Relaxed structures from a DFT study of the intrinsic stacking fault on (111) in a random zinc-blende Al0.5In0.5As alloy

They can include metastable forms and reference structures, such as a clean host or a free molecule. Learned potentials proposed many of the starting structures, and made any amorphous part.

The alloy (36 Al, 72 As and 36 In atoms), relaxed in r2SCAN:
144
Lattice="12.4907 -7.2115 0 0 14.4231 0 2.0818 1.2019 20.4182" pbc="T T T"
In 8.391 -2.399 0.376
Al 12.464 -2.383 0.447
Al 10.396 1.165 0.401
In 6.305 1.28 0.434
Al 4.167 4.827 0.41
Al 8.34 4.773 0.416
In 12.401 4.752 0.433
Al 2.007 8.334 0.421
In 6.268 8.371 0.377
In 4.205 12.023 0.381
In 2.073 1.29 0.474
Al 10.44 8.4 0.49
As 12.303 -2.464 2.926
As 10.25 1.1 2.886
As 4.189 4.688 2.876
As 8.463 4.704 2.906
As 2.046 8.391 2.872
As 8.31 -2.289 3.009
As 6.307 8.412 2.967
As 10.514 8.355 2.965
As 4.307 12.138 3.006
As 6.264 1.234 3.088
As 2.075 1.387 3.098
As 12.391 4.861 3.056
Al 12.44 -4.776 3.84
Al 10.35 -1.198 3.813
In 12.381 2.345 3.808
Al 4.2 2.414 3.797
Al 8.346 2.392 3.825
In 2.027 5.921 3.785
In 6.307 5.946 3.81
Al 10.373 6.027 3.823
In 4.178 9.631 3.814
In 2.096 13.292 3.841
Al 6.315 -1.133 3.853
In 8.398 9.656 3.897
As 4.207 2.407 6.247
As 12.314 -4.736 6.337
As 6.418 -1.256 6.319
As 10.369 -1.191 6.324
As 8.461 2.501 6.329
As 10.262 6.141 6.315
As 12.372 2.298 6.433
As 1.951 5.896 6.422
As 6.348 6.081 6.446
As 4.283 9.482 6.434
As 8.312 9.659 6.54
As 2.1 13.201 6.452
Al 12.369 -2.397 7.179
Al 10.358 1.145 7.208
In 6.319 1.209 7.239
In 2.04 1.289 7.221
Al 8.337 4.845 7.188
In 12.375 4.808 7.185
Al 10.342 8.46 7.226
Al 8.389 -2.395 7.254
In 4.191 4.809 7.269
In 2.077 8.367 7.305
Al 6.316 8.401 7.315
In 4.275 11.969 7.265
As 12.365 -2.31 9.653
As 10.355 1.062 9.692
As 8.199 4.832 9.659
As 10.298 8.487 9.712
As 8.338 -2.395 9.767
As 12.484 4.819 9.797
As 6.28 8.392 9.826
As 6.126 1.102 9.887
As 2.183 1.329 9.856
As 4.262 4.751 9.895
As 2.233 8.492 9.923
As 4.343 11.937 9.886
Al 6.315 -1.245 10.643
Al 10.372 -1.229 10.607
In 8.287 2.393 10.648
Al 6.251 6.013 10.615
In 10.328 6.02 10.625
Al 8.303 9.659 10.587
In 2.174 13.233 10.625
In 12.445 -4.742 10.656
Al 4.21 2.43 10.711
In 12.443 2.354 10.675
In 2.058 5.986 10.662
Al 4.288 9.613 10.675
As 6.313 -1.296 13.102
As 10.511 -1.248 13.108
As 6.242 5.903 13.092
As 4.302 9.671 13.137
As 8.378 9.721 13.083
As 4.175 2.553 13.186
As 10.395 5.87 13.236
As 2.116 13.209 13.23
As 12.473 -4.697 13.291
As 12.334 2.308 13.304
As 8.313 2.511 13.281
As 1.931 5.967 13.285
Al 10.399 -3.559 13.991
In 4.25 0.048 14.037
Al 2.075 3.626 14.021
In 4.136 7.198 13.996
In 8.307 7.234 14.019
Al 6.33 10.822 13.971
In 8.386 -0.003 14.059
Al 12.434 -0.028 14.079
Al 6.253 3.63 14.05
Al 10.367 3.577 14.129
In 12.472 7.209 14.067
In 2.061 10.737 14.084
As 6.369 10.872 16.447
As 10.296 -3.572 16.467
As 2.083 3.599 16.462
As 6.356 3.582 16.548
As 12.441 0.12 16.564
As 10.373 3.595 16.615
As 8.287 7.085 16.639
As 3.999 7.314 16.615
As 8.373 0.026 16.705
As 4.339 0.063 16.659
As 12.506 7.025 16.673
As 1.971 10.749 16.721
Al 8.339 -2.365 17.35
In 12.456 -2.383 17.402
Al 10.411 1.244 17.415
Al 6.339 1.254 17.429
In 4.187 4.83 17.444
Al 8.345 4.772 17.447
In 4.194 11.984 17.445
In 2.108 1.182 17.452
Al 12.421 4.705 17.484
Al 1.982 8.416 17.504
In 6.203 8.438 17.465
In 10.413 8.388 17.468
As 8.377 -2.433 19.798
As 6.258 1.272 19.886
As 10.513 1.262 19.873
As 8.32 4.972 19.939
As 12.627 -2.504 20.04
As 14.515 1.172 20.014
As 12.348 4.686 19.959
As 14.504 -5.968 20.063
As 4.154 4.98 20.074
As 10.558 8.338 20.1
As 6.125 8.37 20.09
As 4.151 11.87 20.07

The alloy (36 Al, 72 As and 36 In atoms), relaxed in r2SCAN:
144
Lattice="12.4907 -7.2115 0 0 14.4231 0 -2.0818 1.2019 20.4214" pbc="T T T"
In 4.205 -2.414 0.356
In 8.369 -2.392 0.387
Al 10.398 1.169 0.41
In 6.282 1.271 0.424
Al 4.16 4.811 0.407
Al 8.329 4.773 0.433
In 12.413 4.751 0.41
Al 2.015 8.332 0.391
In 6.243 8.373 0.406
Al 10.43 -6.022 0.493
In 2.092 1.28 0.468
Al -0.022 4.835 0.452
As 2.071 8.398 2.833
As 10.268 1.104 2.901
As 4.181 4.668 2.874
As 8.447 4.699 2.928
As -0.161 4.76 2.934
As 10.513 -6.071 2.965
As 4.306 -2.303 2.976
As 8.278 -2.277 3.023
As 6.264 8.42 3.002
As -0.068 12.06 3.029
As 6.23 1.218 3.074
As 2.12 1.368 3.091
Al 10.344 -1.212 3.793
In 2.12 -1.147 3.845
Al -0.006 2.421 3.771
Al 8.312 2.355 3.791
In 6.274 5.944 3.823
In 2.058 5.955 3.789
Al 10.407 6 3.784
In -0.064 9.552 3.798
In 8.383 -4.768 3.878
Al 6.263 -1.134 3.882
Al 4.208 2.422 3.87
In 4.141 9.655 3.886
As 0.026 2.408 6.229
As 10.28 -1.297 6.282
As 8.231 2.317 6.273
As 10.414 6.003 6.256
As 6.203 -1.19 6.374
As 4.293 2.514 6.364
As 2.188 6.087 6.43
As 0.13 9.473 6.417
As 2.25 -1.259 6.459
As 6.124 6.125 6.459
As 4.132 9.654 6.537
As 8.171 9.686 6.509
In 10.393 -5.965 7.237
Al 8.238 -2.364 7.19
Al 6.228 1.172 7.175
In 10.394 1.156 7.243
In 0.008 4.83 7.224
Al 4.164 4.847 7.222
In 8.273 4.79 7.173
In 0.051 11.97 7.226
Al 4.231 -2.412 7.304
In 2.141 1.235 7.258
Al 2.147 8.398 7.328
Al 6.163 8.464 7.274
As 8.223 -2.29 9.661
As 6.21 1.079 9.669
As 4.02 4.837 9.684
As 4.186 -2.398 9.804
As 8.344 4.809 9.785
As 2.111 8.395 9.836
As 6.122 8.496 9.751
As 10.523 -5.91 9.868
As 1.963 1.114 9.903
As 10.553 1.278 9.872
As 0.088 4.755 9.863
As 0.159 11.938 9.856
In 8.295 -4.736 10.64
Al 6.225 -1.212 10.605
In 4.136 2.394 10.648
Al 2.069 6.016 10.62
In 6.177 6.012 10.61
Al 4.13 9.659 10.621
Al 2.138 13.177 10.626
In 10.398 -1.211 10.67
Al 0.044 2.438 10.711
In 8.292 2.351 10.676
In 10.503 6.007 10.661
Al 0.107 9.616 10.653
As 6.35 -1.243 13.108
As 2.07 5.905 13.095
As 0.125 9.672 13.12
As 4.208 9.719 13.106
As 2.138 13.125 13.09
As 0.007 2.564 13.185
As 6.24 5.863 13.225
As 8.312 -4.692 13.282
As 10.26 -1.236 13.29
As 8.17 2.306 13.303
As 4.152 2.509 13.282
As 10.435 5.998 13.257
Al 6.239 -3.557 13.991
Al 10.398 -3.579 14.025
In 0.084 0.056 14.029
Al 2.09 3.632 14.048
In -0.028 7.207 14.003
In 4.148 7.224 14.013
Al 2.154 10.822 13.965
In 4.217 -0.008 14.052
Al 8.27 -0.027 14.086
In 10.384 3.521 14.091
Al 6.205 3.576 14.131
In 8.299 7.219 14.078
As 2.207 10.869 16.44
As 10.408 -3.607 16.466
As 2.197 3.583 16.545
As 6.141 10.851 16.47
As 0.175 0.067 16.648
As 8.279 0.12 16.571
As 6.213 3.594 16.618
As 4.133 7.08 16.634
As -0.161 7.317 16.62
As 4.215 0.021 16.7
As 10.296 3.538 16.725
As 8.341 7.032 16.686
Al 4.179 -2.37 17.343
In 8.293 -2.379 17.422
Al 6.249 1.244 17.422
Al 2.179 1.25 17.411
In 0.026 4.83 17.44
Al 4.185 4.77 17.45
In 0.033 11.986 17.424
In 10.438 -6.024 17.458
Al 10.31 1.205 17.508
Al 8.256 4.708 17.492
In 2.05 8.434 17.457
In 6.244 8.391 17.485
As 4.213 11.978 19.792
As 2.092 1.256 19.863
As 6.345 1.268 19.885
As 4.152 4.967 19.942
As 10.348 1.173 20.015
As 8.179 4.691 19.97
As -0.012 11.865 20.043
As 10.34 -5.961 20.07
As 8.452 -2.495 20.064
As -0.016 4.971 20.071
As 6.374 8.342 20.122
As 1.961 8.354 20.082

The alloy (36 Al, 72 As and 36 In atoms), relaxed in r2SCAN:
144
Lattice="12.4907 -7.2115 0 0 14.4231 0 0 -2.4038 20.4202" pbc="T T T"
In 4.21 -2.404 0.375
In 8.37 -2.398 0.379
Al 10.39 1.167 0.423
In 6.289 1.276 0.429
Al 4.172 4.815 0.391
Al 8.332 4.777 0.416
In 12.395 4.758 0.414
Al 2.008 8.331 0.418
In 6.259 8.355 0.386
Al 10.437 -6.029 0.485
Al 12.467 -2.387 0.458
In 2.086 1.292 0.475
As 12.322 -2.47 2.941
As 10.246 1.113 2.917
As 4.208 4.672 2.851
As 8.445 4.715 2.909
As 2.056 8.389 2.866
As 10.511 -6.08 2.957
As 4.313 -2.28 2.999
As 8.28 -2.284 3.013
As 12.38 4.874 3.033
As 6.294 8.392 2.978
As 6.238 1.236 3.081
As 2.1 1.394 3.1
Al 12.45 -4.803 3.822
Al 10.342 -1.214 3.783
In 2.093 -1.133 3.803
Al 8.303 2.404 3.815
In 12.404 2.367 3.793
In 2.071 5.912 3.763
Al 10.363 6.016 3.83
In 4.179 9.644 3.817
In 8.391 -4.775 3.867
Al 6.293 -1.113 3.89
Al 4.205 2.435 3.852
In 6.286 5.932 3.856
As 12.349 -4.901 6.302
As 10.301 -1.29 6.267
As 4.275 2.5 6.336
As 8.217 2.535 6.309
As 10.227 6.084 6.33
As 2.116 -1.215 6.403
As 6.369 -1.098 6.381
As 2.221 5.872 6.393
As 0.016 9.583 6.409
As 4.326 9.558 6.438
As 8.291 -4.795 6.501
As 6.229 6.035 6.511
Al 10.323 -6.004 7.194
Al 8.312 -2.418 7.208
In 12.477 -2.438 7.231
In 10.315 1.177 7.172
In 2.106 1.255 7.226
Al 6.256 1.267 7.159
Al 8.263 4.851 7.22
In 12.413 4.865 7.244
In 4.249 -2.399 7.321
Al 4.239 4.786 7.299
In 2.168 8.343 7.275
Al 6.298 8.39 7.302
As 6.105 1.243 9.636
As 10.315 -5.925 9.665
As 8.295 -2.523 9.692
As 8.217 4.885 9.708
As 10.399 1.2 9.784
As 4.196 4.786 9.813
As 6.259 8.408 9.803
As 2.18 1.164 9.864
As 0.145 4.889 9.864
As 2.25 8.326 9.895
As 0.092 12.127 9.875
As 4.059 -2.502 9.952
Al 8.309 -4.831 10.592
Al 4.163 2.414 10.611
In 8.244 2.414 10.607
Al 6.22 6.041 10.6
In 0.08 9.611 10.64
In 12.482 -4.814 10.662
In 10.379 -1.253 10.688
Al 2.121 -1.163 10.699
In 6.226 -1.19 10.65
Al 2.196 5.998 10.659
In 10.364 6.068 10.67
Al 4.229 9.56 10.66
As 8.434 -4.851 13.1
As 4.159 2.297 13.088
As 2.215 6.055 13.126
As 6.294 6.106 13.093
As 4.226 9.514 13.116
As 2.087 -1.044 13.177
As 8.317 2.259 13.221
As 0.029 9.597 13.242
As 12.342 -4.844 13.284
As 10.262 -1.299 13.312
As 6.238 -1.091 13.284
As 10.388 6.119 13.302
Al 12.48 -7.186 14.021
Al 4.17 0.025 14.044
In 2.056 3.59 14.004
In 6.229 3.618 14.017
Al 4.241 7.206 13.971
Al 8.315 7.262 13.991
In 2.163 10.871 14.029
In 6.307 -3.61 14.053
Al 10.353 -3.634 14.085
In 12.477 -0.085 14.097
Al 8.292 -0.028 14.129
In 10.386 3.601 14.073
As 4.285 7.265 16.447
As 12.489 -7.209 16.462
As 4.275 -0.02 16.542
As 8.216 7.252 16.468
As 10.36 -3.483 16.571
As 8.297 -0.009 16.613
As 6.208 3.479 16.635
As 1.917 3.713 16.621
As 6.295 -3.579 16.703
As 12.383 -0.066 16.733
As 10.426 3.423 16.68
As 2.256 10.885 16.651
Al 6.255 8.451 17.348
In 10.373 -5.984 17.417
Al 4.258 -2.35 17.417
Al 8.331 -2.359 17.423
In 2.106 1.226 17.44
Al 6.267 1.165 17.439
In 2.115 8.384 17.447
Al 12.39 -2.4 17.517
Al 10.339 1.101 17.49
In 4.125 4.832 17.462
In 8.329 4.786 17.464
In 0.029 12.008 17.45
As 6.289 8.368 19.797
As 4.173 -2.343 19.873
As 8.427 -2.341 19.884
As 6.24 1.359 19.928
As 12.426 -2.437 20.03
As 10.258 1.078 19.966
As 10.536 -6.107 20.059
As 2.07 1.371 20.069
As 8.471 4.731 20.096
As 4.039 4.754 20.085
As 12.428 4.857 20.061
As 2.068 8.263 20.072

The alloy (36 Al, 72 As and 36 In atoms), relaxed in r2SCAN:
144
Lattice="12.4907 -7.2115 0 0 14.4231 0 -2.0818 1.2019 20.4216" pbc="T T T"
In 4.203 -2.414 0.369
In 8.386 -2.401 0.385
Al 10.392 1.162 0.411
In 6.288 1.263 0.425
Al 4.171 4.814 0.403
Al 8.329 4.763 0.436
In 12.397 4.763 0.398
Al 2.017 8.34 0.39
In 6.262 8.361 0.414
Al 10.436 -6.024 0.492
In 2.081 1.289 0.474
Al -0.02 4.84 0.452
As 2.061 8.409 2.832
As 10.25 1.097 2.903
As 4.197 4.667 2.867
As 8.44 4.687 2.933
As -0.164 4.771 2.935
As 10.51 -6.069 2.964
As 4.289 -2.303 2.994
As 8.304 -2.29 3.021
As 6.295 8.397 3.012
As -0.112 12.085 3.016
As 6.233 1.203 3.076
As 2.085 1.379 3.1
Al 10.355 -1.206 3.82
In 2.08 -1.142 3.817
Al -0.038 2.443 3.792
Al 4.198 2.405 3.828
Al 8.306 2.352 3.809
In 2.068 5.952 3.755
Al 10.366 6.015 3.807
In -0.091 9.576 3.751
In 4.165 9.634 3.845
In 8.399 -4.768 3.9
Al 6.284 -1.158 3.853
In 6.285 5.926 3.855
As 6.343 -1.319 6.318
As 10.308 -1.256 6.323
As 8.216 2.295 6.295
As -0.117 2.537 6.252
As 4.265 2.47 6.292
As 10.258 6.082 6.286
As 2.085 -1.182 6.418
As 2.218 6.124 6.375
As -0.004 9.613 6.352
As 6.255 5.996 6.505
As 4.31 9.547 6.474
As 8.33 9.612 6.539
Al 8.289 -0.059 7.15
Al 10.378 -3.587 7.206
In -0.062 0.084 7.226
In 2.087 3.647 7.201
Al 6.27 3.595 7.153
In 10.332 3.6 7.2
Al 8.289 7.228 7.217
Al 6.283 -3.616 7.257
In 4.259 0.005 7.251
In -0.019 7.179 7.268
Al 4.221 7.219 7.291
In 2.136 10.782 7.305
As 8.205 -0.115 9.636
As 6.235 3.565 9.608
As 10.542 -3.665 9.681
As 8.353 7.202 9.675
As 6.12 10.868 9.742
As 10.529 3.511 9.83
As 1.997 3.704 9.837
As 4.036 7.307 9.781
As 4.186 -0.11 9.894
As 0.174 0.111 9.872
As 0.083 7.287 9.907
As 2.083 10.841 9.932
In 8.319 -4.764 10.604
Al 6.242 -1.248 10.637
In 10.389 -1.213 10.628
In 8.307 2.331 10.635
In 6.202 5.998 10.572
In 10.496 6.016 10.63
Al 4.139 9.654 10.639
Al 2.124 -1.216 10.655
In 4.136 2.407 10.672
Al 0.042 2.462 10.662
Al 2.07 6.039 10.652
Al 0.072 9.631 10.679
As 6.359 -1.257 13.14
As 2.067 5.913 13.128
As 0.112 9.688 13.149
As 4.221 9.712 13.129
As 2.125 13.14 13.12
As -0.002 2.577 13.153
As 6.25 5.851 13.199
As 10.431 6.006 13.238
As 8.323 -4.704 13.258
As 10.259 -1.225 13.262
As 8.173 2.3 13.275
As 4.143 2.509 13.305
Al 6.256 -3.572 14.003
Al 10.396 -3.57 14.001
In 0.067 0.076 14.033
In -0.038 7.216 14.014
In 4.165 7.212 14.021
Al 2.155 10.827 13.974
In 4.22 -0.011 14.066
Al 8.277 -0.024 14.085
In 10.367 3.535 14.096
Al 2.077 3.633 14.055
Al 6.209 3.571 14.118
In 8.298 7.215 14.072
As 10.408 -3.596 16.446
As 2.208 10.873 16.449
As 6.146 10.846 16.481
As 8.282 0.127 16.568
As 2.187 3.581 16.551
As 6.214 3.592 16.607
As 4.135 7.076 16.641
As -0.165 7.322 16.63
As 4.211 0.019 16.713
As 0.166 0.077 16.65
As 10.29 3.546 16.729
As 8.337 7.031 16.68
In 10.429 -6.011 17.444
Al 4.182 -2.374 17.357
In 8.298 -2.375 17.416
Al 6.249 1.244 17.419
Al 2.173 1.251 17.423
In 0.02 4.833 17.445
Al 4.184 4.764 17.446
In 0.03 11.994 17.426
Al 10.308 1.213 17.512
Al 8.249 4.709 17.492
In 2.052 8.436 17.46
In 6.247 8.387 17.491
As 4.217 11.973 19.809
As 2.086 1.256 19.877
As 6.348 1.259 19.88
As 4.157 4.957 19.938
As 10.35 1.178 20.018
As 8.175 4.683 19.968
As -0.017 11.874 20.046
As 10.34 -5.953 20.054
As 8.466 -2.499 20.056
As -0.012 4.977 20.076
As 6.387 8.33 20.124
As 1.969 8.359 20.086

The alloy (36 Al, 72 As and 36 In atoms), relaxed in r2SCAN:
144
Lattice="12.4907 -7.2115 0 0 14.4231 0 0 -2.4038 20.4198" pbc="T T T"
In 4.203 -2.411 0.369
In 8.379 -2.399 0.384
Al 10.389 1.167 0.427
In 6.285 1.263 0.429
Al 4.172 4.819 0.396
Al 8.328 4.766 0.424
In 12.391 4.761 0.406
Al 2.01 8.345 0.4
In 6.257 8.36 0.41
Al 10.443 -6.019 0.486
Al 12.47 -2.373 0.451
In 2.079 1.298 0.482
As 2.056 8.409 2.845
As 12.334 -2.446 2.934
As 10.249 1.103 2.923
As 4.205 4.667 2.856
As 8.44 4.682 2.918
As 10.526 -6.065 2.958
As 4.295 -2.311 2.994
As 8.297 -2.297 3.019
As 12.37 4.866 3.025
As 6.287 8.383 3.005
As 6.232 1.191 3.081
As 2.09 1.386 3.112
Al 12.459 -4.763 3.821
Al 10.354 -1.214 3.801
In 2.081 -1.146 3.79
Al 4.21 2.414 3.826
Al 8.29 2.36 3.818
In 12.402 2.364 3.792
In 2.078 5.946 3.751
Al 10.353 6.023 3.794
In 8.397 -4.785 3.868
Al 6.283 -1.169 3.874
In 6.295 5.914 3.854
In 4.167 9.629 3.852
As 12.376 -4.666 6.297
As 10.303 -1.27 6.29
As 8.182 2.319 6.308
As 4.279 2.498 6.286
As 10.224 6.1 6.266
As 6.337 -1.325 6.351
As 2.085 -1.182 6.383
As 2.237 6.117 6.368
As -0.001 9.617 6.405
As 8.321 -4.835 6.497
As 6.266 5.987 6.503
As 4.318 9.542 6.481
Al 8.305 -0.044 7.113
In 12.413 -7.158 7.183
Al 10.333 -3.597 7.191
In 12.472 -0.069 7.231
In 4.237 0.036 7.215
Al 6.247 3.618 7.242
In 10.309 3.626 7.169
In 2.112 3.652 7.236
Al 6.306 -3.646 7.269
Al 4.247 7.206 7.285
Al 8.268 7.233 7.255
In 2.163 10.805 7.317
As 8.32 -0.018 9.578
As 10.297 -3.709 9.665
As 6.118 3.69 9.744
As 8.208 7.248 9.742
As 6.26 -3.71 9.766
As 0.105 -0.065 9.811
As 4.089 0.113 9.846
As 10.416 3.613 9.786
As 4.171 7.234 9.777
As 2.175 3.68 9.884
As 0.122 7.093 9.856
As 2.272 10.914 9.943
Al 8.304 -4.846 10.597
In 10.373 -1.265 10.645
In 6.229 -1.207 10.637
Al 4.159 2.441 10.649
In 8.26 2.389 10.597
Al 2.184 6.025 10.649
Al 6.206 6.046 10.591
In 0.088 9.604 10.64
Al 4.237 9.579 10.622
In 12.481 -4.798 10.657
Al 2.14 -1.143 10.684
In 10.373 6.061 10.692
As 8.435 -4.859 13.11
As 4.149 2.309 13.125
As 2.214 6.086 13.124
As 6.295 6.104 13.094
As 4.23 9.517 13.093
As 2.089 -1.031 13.172
As 8.319 2.241 13.219
As 0.026 9.609 13.248
As 12.346 -4.817 13.285
As 10.253 -1.297 13.282
As 6.228 -1.109 13.279
As 10.395 6.117 13.325
Al 12.486 -7.168 14.016
Al 4.171 0.025 14.049
In 2.054 3.622 14.017
In 6.238 3.616 14.023
Al 4.247 7.216 13.969
Al 8.317 7.255 14
In 2.169 10.878 14.018
In 6.306 -3.622 14.063
Al 10.35 -3.626 14.079
In 12.463 -0.076 14.088
Al 8.283 -0.043 14.123
In 10.377 3.596 14.084
As 4.289 7.268 16.445
As 0.004 0.008 16.457
As 4.277 -0.025 16.546
As 8.217 7.246 16.477
As 10.359 -3.48 16.565
As 8.294 -0.018 16.609
As 6.216 3.477 16.643
As 1.918 3.72 16.633
As 2.257 10.887 16.64
As 6.293 -3.585 16.712
As 12.376 -0.067 16.723
As 10.422 3.421 16.69
In 10.377 -5.981 17.411
Al 4.255 -2.354 17.423
Al 8.33 -2.363 17.424
In 2.11 1.229 17.441
Al 6.268 1.16 17.443
In 2.11 8.386 17.428
Al 6.258 8.446 17.358
In 0.031 12.011 17.442
Al 12.387 -2.395 17.514
Al 10.334 1.097 17.489
In 4.132 4.835 17.463
In 8.331 4.786 17.488
As 6.293 8.368 19.808
As 4.163 -2.344 19.878
As 8.428 -2.343 19.885
As 6.237 1.353 19.933
As 12.426 -2.425 20.024
As 10.255 1.076 19.965
As 2.061 8.272 20.05
As 10.543 -6.099 20.052
As 2.071 1.377 20.071
As 8.47 4.731 20.121
As 4.043 4.76 20.087
As 12.427 4.863 20.053

The alloy (36 Al, 72 As and 36 In atoms), relaxed in r2SCAN:
144
Lattice="12.4907 -7.2115 0 0 14.4231 0 2.0818 1.2019 20.4188" pbc="T T T"
In 8.376 -2.406 0.375
Al 10.387 1.163 0.414
In 6.286 1.26 0.417
Al 4.168 4.821 0.401
Al 8.327 4.758 0.428
In 12.394 4.765 0.414
Al 2.014 8.341 0.398
In 6.263 8.358 0.412
In 4.199 12.017 0.384
Al 12.471 -2.37 0.453
In 2.074 1.294 0.498
Al 10.438 8.402 0.485
As 2.066 8.41 2.841
As 12.336 -2.431 2.937
As 10.246 1.103 2.907
As 4.202 4.677 2.864
As 8.442 4.674 2.922
As 8.295 -2.3 3.009
As 12.382 4.884 3.037
As 6.303 8.389 3.007
As 10.521 8.362 2.956
As 4.295 12.127 3.011
As 6.234 1.194 3.066
As 2.085 1.388 3.127
Al 12.448 -4.75 3.815
Al 10.343 -1.211 3.79
Al 8.29 2.345 3.819
Al 4.213 2.414 3.812
In 12.401 2.368 3.752
In 2.079 5.956 3.777
Al 10.349 6.026 3.791
In 4.179 9.634 3.84
In 2.09 13.286 3.848
Al 6.296 -1.159 3.873
In 6.3 5.919 3.851
In 8.406 9.646 3.89
As 12.356 -4.648 6.285
As 6.361 -1.312 6.348
As 10.279 -1.265 6.277
As 8.182 2.289 6.316
As 4.293 2.494 6.265
As 10.208 6.101 6.26
As 12.48 2.399 6.354
As 2.231 6.124 6.405
As 6.271 5.99 6.499
As 4.334 9.545 6.465
As 8.33 9.601 6.526
As 2.1 13.25 6.455
In 10.307 3.616 7.127
Al 10.335 -3.563 7.226
Al 8.315 -0.057 7.197
In 12.435 -0.061 7.205
In 4.285 0.05 7.245
In 2.115 3.628 7.193
Al 6.26 3.616 7.217
In 12.39 7.285 7.161
Al 4.262 7.22 7.288
Al 8.263 7.243 7.273
In 2.151 10.762 7.284
Al 6.305 10.802 7.266
As 10.291 -3.553 9.722
As 8.344 -0.119 9.714
As 10.38 3.591 9.736
As 6.161 3.693 9.704
As 12.365 -0.134 9.819
As 2.2 3.506 9.818
As 12.486 7.215 9.781
As 4.259 7.287 9.779
As 8.199 7.307 9.767
As 6.248 10.851 9.76
As 4.369 0.102 9.886
As 2.205 10.706 9.9
Al 10.353 -1.256 10.643
Al 6.322 -1.233 10.598
In 8.259 2.371 10.636
Al 6.226 6.024 10.585
Al 4.274 9.62 10.634
Al 8.284 9.669 10.58
In 2.182 13.234 10.624
In 12.446 -4.759 10.684
In 12.462 2.339 10.696
Al 4.247 2.452 10.664
In 2.112 5.992 10.653
In 10.334 6.022 10.65
As 6.307 -1.299 13.073
As 10.496 -1.257 13.144
As 6.226 5.895 13.075
As 4.305 9.676 13.112
As 8.378 9.715 13.086
As 4.182 2.572 13.153
As 2.111 13.223 13.237
As 12.477 -4.692 13.319
As 12.343 2.312 13.323
As 8.293 2.488 13.279
As 10.402 5.862 13.26
As 1.953 5.996 13.282
Al 10.394 -3.567 14.015
In 4.254 0.063 14.012
Al 2.086 3.647 14.005
Al 6.249 3.63 14.049
In 4.151 7.215 14.015
In 8.297 7.222 14.008
Al 6.329 10.823 13.956
In 8.367 -0.017 14.08
Al 12.438 -0.028 14.078
Al 10.356 3.563 14.124
In 12.471 7.215 14.095
In 2.072 10.748 14.086
As 2.09 3.611 16.45
As 6.369 10.877 16.436
As 10.297 -3.578 16.489
As 6.355 3.584 16.547
As 4.34 0.072 16.635
As 12.445 0.119 16.564
As 10.371 3.588 16.611
As 8.288 7.081 16.631
As 4.008 7.324 16.63
As 8.368 0.021 16.723
As 12.51 7.028 16.697
As 1.975 10.755 16.722
Al 8.335 -2.373 17.36
In 12.463 -2.381 17.41
In 2.117 1.196 17.446
Al 10.414 1.24 17.417
Al 6.332 1.255 17.426
In 4.189 4.835 17.447
Al 8.345 4.768 17.443
In 4.196 11.996 17.434
Al 12.418 4.701 17.486
Al 1.982 8.422 17.506
In 6.216 8.446 17.464
In 10.407 8.381 17.484
As 8.365 -2.452 19.811
As 6.237 1.261 19.88
As 10.509 1.256 19.876
As 8.314 4.959 19.933
As 14.51 1.18 20.016
As 12.34 4.681 19.964
As 14.507 -5.954 20.056
As 12.627 -2.496 20.051
As 4.15 4.977 20.078
As 10.55 8.327 20.119
As 6.129 8.365 20.086
As 4.144 11.878 20.056
